Relaxed structures from a DFT study of a free-standing (110) film of 4 cation layers cut from monoclinic (P21/c) Hf0.5Zr0.5O2; Hf and Zr in alternate planes, bare

They can include metastable forms, forms that only their symmetry keeps from distorting, and reference structures, such as a clean host or a free molecule. Many lattices were held, and may come from another functional. Learned potentials proposed many of the starting structures, and made any amorphous part.

A film (4 Hf, 16 O and 4 Zr atoms), relaxed in r2SCAN+rVV10:
24
Lattice="5.2694 0 0 -0.8172 7.2492 0 0 0 19.7" pbc="T T F"
O 0.523 2.016 7.034
O 3.305 2.063 7.003
O 2.263 6.296 7.12
O -0.435 5.792 7.294
Zr 4.603 3.711 7.384
Hf 4.56 0.352 7.522
Zr 1.98 2.177 8.567
O 0.95 3.985 8.57
Hf 1.163 6.035 8.704
O 3.564 3.645 9.009
O 0.745 0.45 9.051
O 3.37 0.505 9.188
O 2.254 5.554 10.509
O 2.094 2.461 10.681
O -0.384 5.615 10.66
Zr 4.473 0.052 10.993
O 4.699 2.127 11.085
Hf 3.643 3.909 11.121
Zr 1.075 5.723 12.209
Hf 1.017 2.395 12.282
O 0.837 0.346 12.414
O 2.594 6.999 12.597
O -0.18 4.045 12.665
O 2.329 3.99 12.697
